Relaxed structures: P41212 SiO2(001) on I-42m NiSi3P4(100)

2 cells of SiO2(001) on 1 of NiSi3P4(100), with [100] along [010]; the film is strained by +4.3% and +4.1% in the plane and −1.8% along its normal. The learned potential PET-MAD placed the film on the substrate, for up to three pairs of terminations. DFT then relaxed up to 6 Å on each side of the interface, with the rest of the substrate held and the rest of the film rigid, and the same atoms of each slab alone.

The interface (9 Ni, 44 O, 36 P and 49 Si atoms), relaxed in r2SCAN+rVV10:
138
Lattice="5.1548 0 0 0 10.3379 0 0 0 56" pbc="T T F"
P 4.309 2.112 6.917
P 0.665 3.817 6.896
Si 2.992 7.216 7.849
Si 2.526 2.878 8.074
Si 4.815 5.405 8.272
Ni 4.633 0.559 8.41
P 1.307 1.265 9.212
P 3.951 8.951 9.188
P 1.39 6.361 9.399
P 3.64 4.067 9.674
Si 5.049 2.52 10.549
Si 2.655 10.29 10.505
Si 0.144 7.797 10.603
Ni 2.431 5.259 10.963
P 1.215 3.823 11.922
P 3.898 6.489 11.901
P 3.894 1.187 11.953
P 1.304 9.158 11.965
Ni 0 0 13.212
Si 2.577 2.584 13.212
Si 0 5.169 13.212
Si 2.577 7.753 13.212
P 1.245 1.228 14.457
P 3.823 3.942 14.544
P 1.332 6.396 14.544
P 3.91 9.11 14.457
Si 2.577 0 15.79
Si 0 2.584 15.79
Ni 2.577 5.169 15.79
Si 0 7.753 15.79
P 1.332 3.942 17.035
P 3.823 6.396 17.035
P 3.91 1.228 17.122
P 1.245 9.11 17.122
Ni 0 0 18.367
Si 2.577 2.584 18.367
Si 0 5.169 18.367
Si 2.577 7.753 18.367
P 1.245 1.228 19.612
P 3.91 9.11 19.612
P 3.823 3.942 19.699
P 1.332 6.396 19.699
Si 2.577 0 20.944
Si 0 2.584 20.944
Ni 2.577 5.169 20.944
Si 0 7.753 20.944
P 1.332 3.942 22.19
P 3.823 6.396 22.19
P 3.91 1.228 22.277
P 1.245 9.11 22.277
Ni 0 0 23.522
Si 2.577 2.584 23.522
Si 0 5.169 23.522
Si 2.577 7.753 23.522
P 1.289 1.15 24.79
P 3.895 3.885 24.811
P 1.268 6.496 24.844
P 3.868 9.158 24.795
Ni 2.666 5.261 25.874
Si 0.05 2.496 26.083
Si 5.062 7.831 26.166
Si 2.541 10.267 26.271
P 1.491 3.945 27.034
P 3.801 6.347 27.334
P 3.97 1.183 27.529
P 1.216 8.979 27.695
Si 0.297 5.245 28.371
Ni 0.468 0.456 28.644
Si 2.715 2.795 28.553
Si 2.018 6.946 28.649
P 4.457 3.804 29.826
P 0.967 2.168 29.906
O 2.215 7.002 30.276
Si 1.78 6.405 31.728
O 1.755 4.767 31.769
Si 1.673 3.127 31.852
O 0.345 7.042 32.152
O 3.065 2.495 32.405
O 2.88 6.989 32.741
O 0.524 2.654 32.877
Si 4.376 7.033 33.324
Si 4.26 2.169 33.455
O 4.288 0.6 33.84
O 4.62 5.626 34.089
O 4.449 8.336 34.293
O 4.093 3.039 34.803
Si 4.149 9.784 34.98
Si 4.119 4.594 35.218
O 2.568 4.89 35.561
O 2.666 9.881 35.627
O 0.082 10.012 36.166
O 5.151 4.788 36.438
Si 1.557 5.038 36.792
Si 1.557 10.207 36.792
O 1.735 1.405 37.276
O 1.735 6.573 37.276
O 1.848 3.99 37.989
O 1.848 9.159 37.989
Si 2.025 2.454 38.472
Si 2.025 7.622 38.472
O 3.554 2.256 38.961
O 3.554 7.425 38.961
O 0.976 2.172 39.671
O 0.976 7.341 39.671
Si 4.602 1.972 40.16
Si 4.602 7.141 40.16
O 4.426 0.435 40.641
O 4.426 5.604 40.641
O 4.311 3.019 41.357
O 4.311 8.188 41.357
Si 4.134 4.557 41.838
Si 4.134 9.726 41.838
O 2.606 4.756 42.327
O 2.606 9.925 42.327
O 0.029 4.839 43.036
O 0.029 10.008 43.036
Si 1.557 5.038 43.525
Si 1.557 10.207 43.525
O 1.735 1.405 44.009
O 1.735 6.573 44.009
O 1.85 3.989 44.723
O 1.85 9.158 44.723
Si 1.988 2.452 45.214
Si 1.988 7.621 45.214
O 3.499 2.233 45.744
O 3.499 7.402 45.744
O 0.919 2.207 46.396
O 0.919 7.376 46.396
Si 4.569 2.059 46.942
Si 4.569 7.228 46.942
O 4.443 0.566 47.554
O 4.443 5.735 47.554
O 4.267 3.193 48.056
O 4.267 8.363 48.056
Si 3.586 4.619 48.318
Si 3.586 9.788 48.318
O 2.298 4.858 49.075
O 2.298 10.027 49.075

The strained slab of P41212 SiO2(001) alone (44 O and 22 Si atoms), relaxed in r2SCAN+rVV10:
66
Lattice="5.1548 0 0 0 10.3379 0 0 0 32" pbc="T T F"
O 1.691 4.832 6.971
O 0.382 2.633 8.138
Si 1.645 3.639 8.141
Si 1.626 6.023 8.141
O 0.339 6.995 8.153
O 2.939 2.686 8.258
O 2.899 7.004 8.261
Si 4.272 2.388 9.13
Si 4.234 7.257 9.145
O 1.568 4.832 9.297
O 4.259 0.932 9.822
O 4.268 8.708 9.844
O 4.403 3.464 10.3
O 4.307 6.168 10.313
Si 4.124 9.996 10.83
Si 4.132 4.803 11.123
O 2.628 4.708 11.637
O 2.692 9.972 11.582
O 0.119 10.005 11.994
O 0.016 4.832 12.34
Si 1.549 5.041 12.744
Si 1.549 10.21 12.744
O 1.727 1.407 13.228
O 1.727 6.576 13.228
O 1.84 3.992 13.941
O 1.84 9.161 13.941
Si 2.018 2.456 14.424
Si 2.018 7.625 14.424
O 3.546 2.259 14.912
O 3.546 7.428 14.912
O 0.968 2.175 15.623
O 0.968 7.344 15.623
Si 4.595 1.974 16.112
Si 4.595 7.143 16.112
O 4.418 0.438 16.592
O 4.418 5.607 16.592
O 4.303 3.022 17.309
O 4.303 8.191 17.309
Si 4.126 4.559 17.789
Si 4.126 9.728 17.789
O 2.598 4.759 18.279
O 2.598 9.928 18.279
O 0.021 4.841 18.988
O 0.021 10.01 18.988
Si 1.549 5.041 19.477
Si 1.549 10.21 19.477
O 1.727 1.407 19.961
O 1.727 6.576 19.961
O 1.842 3.991 20.674
O 1.842 9.16 20.674
Si 1.98 2.454 21.166
Si 1.98 7.623 21.166
O 3.491 2.235 21.695
O 3.491 7.404 21.695
O 0.912 2.209 22.348
O 0.912 7.378 22.348
Si 4.561 2.061 22.894
Si 4.561 7.23 22.894
O 4.435 0.568 23.505
O 4.435 5.737 23.505
O 4.259 3.196 24.007
O 4.259 8.365 24.007
Si 3.578 4.621 24.269
Si 3.578 9.79 24.269
O 2.29 4.861 25.026
O 2.29 10.03 25.026

The interface (9 Ni, 44 O, 36 P and 49 Si atoms), relaxed in r2SCAN+rVV10:
138
Lattice="5.1548 0 0 0 10.3379 0 0 0 56" pbc="T T F"
P 1.704 4.576 7.087
P 3.296 6.228 7.151
Si 2.792 2.784 8.143
Si 5.099 5.339 8.42
Si 2.261 7.88 8.49
Ni 0.871 9.695 8.82
P 1.3 1.422 9.379
P 4.037 9.041 9.479
P 3.863 3.975 9.753
P 1.308 6.384 9.9
Si 2.551 10.32 10.666
Si 5.148 2.533 10.877
Si 0.029 7.822 10.986
Ni 2.603 5.135 11.067
P 3.869 1.187 12.192
P 1.305 3.881 12.177
P 3.838 6.439 12.196
P 1.314 9.171 12.245
Ni 0 0 13.485
Si 2.577 2.584 13.485
Si 0 5.169 13.485
Si 2.577 7.753 13.485
P 1.245 1.228 14.73
P 3.91 9.11 14.73
P 3.823 3.942 14.817
P 1.332 6.396 14.817
Si 2.577 0 16.062
Si 0 2.584 16.062
Ni 2.577 5.169 16.062
Si 0 7.753 16.062
P 1.332 3.942 17.307
P 3.823 6.396 17.307
P 3.91 1.228 17.394
P 1.245 9.11 17.394
Ni 0 0 18.64
Si 2.577 2.584 18.64
Si 0 5.169 18.64
Si 2.577 7.753 18.64
P 1.245 1.228 19.885
P 3.91 9.11 19.885
P 3.823 3.942 19.972
P 1.332 6.396 19.972
Si 2.577 0 21.217
Si 0 2.584 21.217
Ni 2.577 5.169 21.217
Si 0 7.753 21.217
P 3.91 1.228 22.549
P 1.332 3.942 22.462
P 3.823 6.396 22.462
P 1.245 9.11 22.549
Ni 0 0 23.794
Si 2.577 2.584 23.794
Si 0 5.169 23.794
Si 2.577 7.753 23.794
P 1.285 1.175 25.047
P 3.787 3.955 25.096
P 1.354 6.418 25.14
P 3.905 9.123 25.075
Si 5.084 2.528 26.257
Ni 2.635 5.225 26.382
Si 0.046 7.787 26.408
Si 2.583 10.302 26.509
P 1.282 3.886 27.361
P 3.939 6.395 27.649
P 3.922 1.29 27.746
P 1.274 9.011 27.9
Ni 0.574 0.554 28.633
Si 2.015 2.217 28.705
Si 0.081 4.988 28.879
Si 2.686 7.58 29.102
P 3.284 3.908 29.777
O 3.352 8.727 30.096
P 1.822 5.668 30.307
O 3.609 0.846 31.393
Si 3.727 2.497 31.539
Si 3.561 9.527 31.505
O 0.075 2.957 31.936
O 4.969 9.007 32.112
O 2.386 9.011 32.491
O 2.669 3.059 32.633
Si 1.137 3.095 33.15
Si 0.974 8.591 33.157
O 0.882 7.035 33.616
O 0.973 1.726 33.961
O 0.858 4.423 34.021
O 0.836 9.445 34.517
Si 0.665 5.872 34.741
Si 0.637 0.608 35.039
O 4.214 0.756 35.366
O 4.343 5.957 35.406
O 1.76 6.005 35.938
O 1.647 0.841 36.267
Si 3.225 1.038 36.586
Si 3.225 6.207 36.586
O 3.403 2.573 37.07
O 3.403 7.742 37.07
O 3.516 5.158 37.783
O 3.516 10.327 37.783
Si 3.693 3.622 38.266
Si 3.693 8.791 38.266
O 0.067 3.425 38.755
O 0.067 8.594 38.755
O 2.644 3.341 39.465
O 2.644 8.51 39.465
Si 1.115 3.14 39.954
Si 1.115 8.309 39.954
O 0.939 1.604 40.434
O 0.939 6.773 40.434
O 0.825 4.188 41.151
O 0.825 9.357 41.151
Si 0.647 0.556 41.632
Si 0.647 5.725 41.632
O 4.274 0.756 42.121
O 4.274 5.925 42.121
O 1.697 0.838 42.83
O 1.697 6.007 42.83
Si 3.225 1.038 43.319
Si 3.225 6.207 43.319
O 3.403 2.573 43.803
O 3.403 7.742 43.803
O 3.49 5.154 44.519
O 3.49 10.323 44.519
Si 3.641 3.619 45.013
Si 3.641 8.788 45.013
O 5.137 3.422 45.575
O 5.137 8.591 45.575
O 2.557 3.334 46.169
O 2.557 8.503 46.169
Si 1.057 3.276 46.762
Si 1.057 8.445 46.762
O 0.821 1.847 47.475
O 0.821 7.016 47.475
O 0.883 4.478 47.826
O 0.883 9.646 47.826
Si 1.656 0.668 48.172
Si 1.656 5.837 48.172
O 2.973 0.807 48.902
O 2.973 5.976 48.902

The strained slab of P41212 SiO2(001) alone (44 O and 22 Si atoms), relaxed in r2SCAN+rVV10:
66
Lattice="5.1548 0 0 0 10.3379 0 0 0 32" pbc="T T F"
O 3.339 0.809 6.955
Si 3.277 1.996 8.13
O 1.99 2.967 8.148
O 2.03 8.944 8.113
Si 3.294 9.949 8.12
O 4.586 8.993 8.229
O 4.552 2.974 8.252
Si 0.73 3.241 9.135
Si 0.764 8.709 9.106
O 3.221 0.8 9.281
O 0.763 4.703 9.812
O 0.753 7.263 9.821
O 0.801 2.172 10.323
O 0.893 9.808 10.254
Si 0.617 5.978 10.814
Si 0.625 0.789 11.106
O 4.277 0.682 11.622
O 4.34 5.944 11.565
O 1.768 5.976 11.978
O 1.666 0.796 12.322
Si 3.197 1.011 12.728
Si 3.197 6.18 12.728
O 3.376 2.546 13.211
O 3.376 7.715 13.211
O 3.488 5.131 13.925
O 3.488 10.3 13.925
Si 3.666 3.595 14.408
Si 3.666 8.764 14.408
O 0.039 3.398 14.896
O 0.039 8.567 14.896
O 2.616 3.314 15.607
O 2.616 8.483 15.607
Si 1.088 3.114 16.095
Si 1.088 8.283 16.095
O 0.911 1.577 16.576
O 0.911 6.746 16.576
O 0.797 4.161 17.293
O 0.797 9.33 17.293
Si 0.619 0.529 17.773
Si 0.619 5.698 17.773
O 4.246 0.729 18.262
O 4.246 5.898 18.262
O 1.669 0.811 18.971
O 1.669 5.98 18.971
Si 3.197 1.011 19.461
Si 3.197 6.18 19.461
O 3.376 2.546 19.945
O 3.376 7.715 19.945
O 3.462 5.127 20.661
O 3.462 10.296 20.661
Si 3.614 3.592 21.155
Si 3.614 8.761 21.155
O 5.109 3.396 21.717
O 5.109 8.565 21.717
O 2.529 3.307 22.311
O 2.529 8.476 22.311
Si 1.029 3.249 22.904
Si 1.029 8.418 22.904
O 0.793 1.82 23.616
O 0.793 6.989 23.616
O 0.855 4.451 23.967
O 0.855 9.62 23.967
Si 1.628 0.642 24.314
Si 1.628 5.811 24.314
O 2.945 0.78 25.044
O 2.945 5.949 25.044

The interface (9 Ni, 44 O, 36 P and 49 Si atoms), relaxed in r2SCAN+rVV10:
138
Lattice="5.1548 0 0 0 10.3379 0 0 0 56" pbc="T T F"
P 4.309 2.112 7.242
P 0.665 3.817 7.22
Si 2.992 7.216 8.173
Si 2.526 2.878 8.399
Si 4.815 5.405 8.597
Ni 4.633 0.559 8.735
P 1.307 1.265 9.537
P 3.951 8.951 9.512
P 1.39 6.361 9.723
P 3.64 4.067 9.998
Si 2.655 10.29 10.829
Si 5.049 2.52 10.873
Si 0.144 7.797 10.927
Ni 2.431 5.259 11.288
P 1.215 3.823 12.246
P 3.898 6.489 12.225
P 3.894 1.187 12.278
P 1.304 9.158 12.29
Ni 0 0 13.537
Si 2.577 2.584 13.537
Si 0 5.169 13.537
Si 2.577 7.753 13.537
P 1.245 1.228 14.782
P 3.91 9.11 14.782
P 3.823 3.942 14.869
P 1.332 6.396 14.869
Si 2.577 0 16.114
Si 0 2.584 16.114
Ni 2.577 5.169 16.114
Si 0 7.753 16.114
P 3.91 1.228 17.446
P 1.332 3.942 17.359
P 3.823 6.396 17.359
P 1.245 9.11 17.446
Ni 0 0 18.691
Si 2.577 2.584 18.691
Si 0 5.169 18.691
Si 2.577 7.753 18.691
P 1.245 1.228 19.936
P 3.91 9.11 19.936
P 3.823 3.942 20.023
P 1.332 6.396 20.023
Si 2.577 0 21.269
Si 0 2.584 21.269
Ni 2.577 5.169 21.269
Si 0 7.753 21.269
P 1.332 3.942 22.514
P 3.823 6.396 22.514
P 3.91 1.228 22.601
P 1.245 9.11 22.601
Ni 0 0 23.846
Si 2.577 2.584 23.846
Si 0 5.169 23.846
Si 2.577 7.753 23.846
P 3.841 9.149 25.025
P 1.225 1.266 25.087
P 3.813 3.933 25.192
P 1.365 6.394 25.242
Si 5.106 7.864 26.341
Si 2.461 10.274 26.407
Si 0.015 2.618 26.47
Ni 2.566 5.085 26.501
P 3.908 1.125 27.645
P 4.043 6.331 27.575
P 1.183 9.073 27.765
P 1.361 3.831 27.871
Ni 0.282 0.321 28.903
Si 0.584 5.718 29.023
Si 2.546 2.239 29.082
Si 2.799 6.911 29.362
O 3.543 3.23 29.904
O 3.029 8.461 29.88
P 1.599 0.853 30.505
P 4.322 6.061 30.846
Si 2.691 9.35 31.194
Si 3.74 4 31.312
O 1.432 8.627 31.933
O 5.035 3.353 32.021
O 3.977 9.339 32.193
O 2.458 3.824 32.29
Si 0.242 9.072 32.94
Si 1.032 3.807 33.053
O 0.686 0.128 33.631
O 0.765 5.296 33.617
O 0.199 7.897 34.046
O 0.954 2.717 34.239
Si 0.366 6.427 34.699
Si 0.484 1.256 34.762
O 4.096 1.155 35.249
O 4.057 6.088 35.289
O 1.489 6.386 35.871
O 1.498 0.973 35.989
Si 3.004 1.317 36.447
Si 3.004 6.486 36.447
O 3.182 2.852 36.931
O 3.182 8.021 36.931
O 3.295 0.268 37.644
O 3.295 5.437 37.644
Si 3.473 3.901 38.128
Si 3.473 9.069 38.128
O 5.001 3.703 38.616
O 5.001 8.872 38.616
O 2.423 3.62 39.326
O 2.423 8.788 39.326
Si 0.895 3.419 39.815
Si 0.895 8.588 39.815
O 0.718 1.883 40.296
O 0.718 7.052 40.296
O 0.604 4.466 41.012
O 0.604 9.635 41.012
Si 0.426 0.835 41.493
Si 0.426 6.004 41.493
O 4.053 1.034 41.982
O 4.053 6.203 41.982
O 1.476 1.117 42.691
O 1.476 6.286 42.691
Si 3.004 1.317 43.18
Si 3.004 6.486 43.18
O 3.182 2.852 43.664
O 3.182 8.021 43.664
O 3.269 0.264 44.38
O 3.269 5.433 44.38
Si 3.42 3.898 44.874
Si 3.42 9.067 44.874
O 4.916 3.701 45.436
O 4.916 8.87 45.436
O 2.336 3.612 46.031
O 2.336 8.781 46.031
Si 0.836 3.554 46.623
Si 0.836 8.723 46.623
O 0.6 2.126 47.336
O 0.6 7.294 47.336
O 0.662 4.756 47.687
O 0.662 9.925 47.687
Si 1.435 0.947 48.033
Si 1.435 6.116 48.033
O 2.752 1.086 48.763
O 2.752 6.255 48.763
